Relaxed structures from a DFT study of SiH3F adsorbed on Ir(211)

They can include metastable forms and reference structures, such as a clean host or a free molecule. Learned potentials proposed many of the starting structures, and made any amorphous part.

A slab (FH3Ir72Si), relaxed in rev-vdW-DF2 with the first 36 atoms held:
77
Lattice="10.5678 0 0 -2.1136 10.3543 0 0 0 25" pbc="T T F"
Ir 9.511 0.863 6
Ir 7.397 2.589 6
Ir 5.284 4.314 6
Ir 3.17 6.04 6
Ir 1.057 7.766 6
Ir -1.057 9.492 6
Ir 3.523 0 6.788
Ir 1.409 1.726 6.788
Ir -0.705 3.451 6.788
Ir 7.75 5.177 6.788
Ir 5.636 6.903 6.788
Ir 3.523 8.629 6.788
Ir 5.988 0.863 7.575
Ir 3.875 2.589 7.575
Ir 1.761 4.314 7.575
Ir -0.352 6.04 7.575
Ir 8.102 7.766 7.575
Ir 5.988 9.492 7.575
Ir 0 0 8.363
Ir 8.454 1.726 8.363
Ir 6.341 3.451 8.363
Ir 4.227 5.177 8.363
Ir 2.114 6.903 8.363
Ir 0 8.629 8.363
Ir 2.466 0.863 9.151
Ir 0.352 2.589 9.151
Ir 8.806 4.314 9.151
Ir 6.693 6.04 9.151
Ir 4.579 7.766 9.151
Ir 2.466 9.492 9.151
Ir 7.045 0 9.938
Ir 4.932 1.726 9.938
Ir 2.818 3.451 9.938
Ir 0.705 5.177 9.938
Ir -1.409 6.903 9.938
Ir 7.045 8.629 9.938
Ir 9.497 0.846 10.714
Ir 7.388 2.578 10.716
Ir 5.276 4.303 10.716
Ir 3.157 6.023 10.714
Ir 1.046 7.756 10.713
Ir -1.064 9.479 10.713
Ir 1.387 10.328 11.45
Ir 1.385 1.702 11.457
Ir 9.836 3.43 11.467
Ir 7.725 5.147 11.504
Ir 5.621 6.872 11.466
Ir 3.504 8.6 11.457
Ir 1.762 4.317 12.246
Ir 5.991 9.493 12.246
Ir 5.988 0.873 12.255
Ir 3.884 2.59 12.255
Ir -0.371 6.03 12.252
Ir 8.096 7.746 12.252
Ir 8.457 1.699 13.108
Ir 6.317 3.422 13.075
Ir 4.201 5.175 13.108
Ir 2.102 6.905 13.155
Ir -0.01 8.616 13.159
Ir -2.109 10.343 13.155
Ir 2.451 0.842 13.771
Ir 0.361 2.564 13.773
Ir 4.554 7.769 13.773
Ir 2.448 9.473 13.771
Ir 8.837 4.25 13.992
Ir 6.624 6.057 13.992
Ir 4.859 1.637 14.512
Ir 2.771 3.37 14.499
Ir 0.728 5.127 14.501
Ir 9.158 6.902 14.505
Ir 6.992 8.641 14.501
Ir 4.861 10.292 14.499
H 9.052 3.458 15.385
H 5.8 6.111 15.382
Si 7.294 4.62 15.724
H 6.42 3.547 16.279
F 7.879 5.333 17.056

A slab (FH3Ir72Si), relaxed in rev-vdW-DF2 with the first 36 atoms held:
77
Lattice="10.5678 0 0 -2.1136 10.3543 0 0 0 25" pbc="T T F"
Ir 9.511 0.863 6
Ir 7.397 2.589 6
Ir 5.284 4.314 6
Ir 3.17 6.04 6
Ir 1.057 7.766 6
Ir -1.057 9.492 6
Ir 3.523 0 6.788
Ir 1.409 1.726 6.788
Ir -0.705 3.451 6.788
Ir 7.75 5.177 6.788
Ir 5.636 6.903 6.788
Ir 3.523 8.629 6.788
Ir 5.988 0.863 7.575
Ir 3.875 2.589 7.575
Ir 1.761 4.314 7.575
Ir -0.352 6.04 7.575
Ir 8.102 7.766 7.575
Ir 5.988 9.492 7.575
Ir 0 0 8.363
Ir 8.454 1.726 8.363
Ir 6.341 3.451 8.363
Ir 4.227 5.177 8.363
Ir 2.114 6.903 8.363
Ir 0 8.629 8.363
Ir 2.466 0.863 9.151
Ir 0.352 2.589 9.151
Ir 8.806 4.314 9.151
Ir 6.693 6.04 9.151
Ir 4.579 7.766 9.151
Ir 2.466 9.492 9.151
Ir 7.045 0 9.938
Ir 4.932 1.726 9.938
Ir 2.818 3.451 9.938
Ir 0.705 5.177 9.938
Ir -1.409 6.903 9.938
Ir 7.045 8.629 9.938
Ir 9.494 0.845 10.717
Ir 7.382 2.571 10.718
Ir 5.269 4.296 10.72
Ir 3.155 6.022 10.72
Ir 1.043 7.747 10.718
Ir -1.071 9.472 10.717
Ir 1.386 1.697 11.456
Ir 9.841 3.425 11.454
Ir 7.728 5.151 11.454
Ir 5.614 6.875 11.455
Ir 3.502 8.602 11.454
Ir 1.387 10.327 11.454
Ir 5.994 0.869 12.253
Ir 3.879 2.595 12.253
Ir 1.766 4.319 12.253
Ir -0.347 6.047 12.253
Ir 8.101 7.774 12.26
Ir 5.997 9.492 12.26
Ir 0 0.001 13.137
Ir 6.34 3.453 13.15
Ir 2.115 6.903 13.15
Ir 8.453 1.723 13.151
Ir 4.226 5.176 13.151
Ir -0.002 8.627 13.151
Ir 2.456 0.85 13.779
Ir 0.342 2.577 13.779
Ir 8.796 4.297 13.775
Ir 6.682 6.027 13.777
Ir 4.569 7.753 13.777
Ir 2.451 9.478 13.776
Ir 4.872 1.652 14.499
Ir 2.759 3.378 14.499
Ir 0.644 5.104 14.499
Ir 9.105 6.819 14.495
Ir 6.997 8.57 14.509
Ir 4.861 10.285 14.495
H 10.163 1.478 16.598
H -0.598 10.293 16.608
F 7.648 9.367 16.97
Si 0.205 0.275 17.225
H 0.311 0.415 18.702

A slab (FH3Ir72Si), relaxed in rev-vdW-DF2 with the first 36 atoms held:
77
Lattice="10.5678 0 0 -2.1136 10.3543 0 0 0 25" pbc="T T F"
Ir 9.511 0.863 6
Ir 7.397 2.589 6
Ir 5.284 4.314 6
Ir 3.17 6.04 6
Ir 1.057 7.766 6
Ir -1.057 9.492 6
Ir 3.523 0 6.788
Ir 1.409 1.726 6.788
Ir -0.705 3.451 6.788
Ir 7.75 5.177 6.788
Ir 5.636 6.903 6.788
Ir 3.523 8.629 6.788
Ir 5.988 0.863 7.575
Ir 3.875 2.589 7.575
Ir 1.761 4.314 7.575
Ir -0.352 6.04 7.575
Ir 8.102 7.766 7.575
Ir 5.988 9.492 7.575
Ir 0 0 8.363
Ir 8.454 1.726 8.363
Ir 6.341 3.451 8.363
Ir 4.227 5.177 8.363
Ir 2.114 6.903 8.363
Ir 0 8.629 8.363
Ir 2.466 0.863 9.151
Ir 0.352 2.589 9.151
Ir 8.806 4.314 9.151
Ir 6.693 6.04 9.151
Ir 4.579 7.766 9.151
Ir 2.466 9.492 9.151
Ir 7.045 0 9.938
Ir 4.932 1.726 9.938
Ir 2.818 3.451 9.938
Ir 0.705 5.177 9.938
Ir -1.409 6.903 9.938
Ir 7.045 8.629 9.938
Ir 9.5 0.853 10.713
Ir 7.39 2.576 10.713
Ir 5.269 4.297 10.714
Ir 3.16 6.029 10.716
Ir 1.048 7.754 10.716
Ir -1.071 9.474 10.714
Ir 9.841 3.425 11.45
Ir 1.39 1.697 11.457
Ir 7.725 5.153 11.457
Ir 5.609 6.881 11.466
Ir 3.498 8.598 11.504
Ir 1.393 10.323 11.466
Ir 3.877 2.589 12.246
Ir 8.102 7.768 12.246
Ir 5.982 0.842 12.252
Ir 1.76 4.323 12.255
Ir -0.343 6.04 12.255
Ir 5.969 9.481 12.252
Ir 4.23 5.15 13.107
Ir 2.089 6.873 13.076
Ir -0.027 8.626 13.107
Ir 10.555 0.002 13.155
Ir 8.444 1.713 13.158
Ir 6.345 3.44 13.155
Ir 2.439 0.866 13.772
Ir 0.334 2.569 13.771
Ir 8.791 4.292 13.771
Ir 6.701 6.015 13.772
Ir 4.61 7.701 13.991
Ir 2.396 9.508 13.992
Ir 4.877 1.738 14.501
Ir 2.747 3.388 14.499
Ir 0.631 5.087 14.512
Ir 9.111 6.82 14.499
Ir 7.068 8.578 14.501
Ir 4.93 10.352 14.505
H 4.816 6.901 15.381
H 1.568 9.553 15.38
Si 3.076 8.081 15.728
H 2.203 7.013 16.292
F 3.663 8.803 17.054
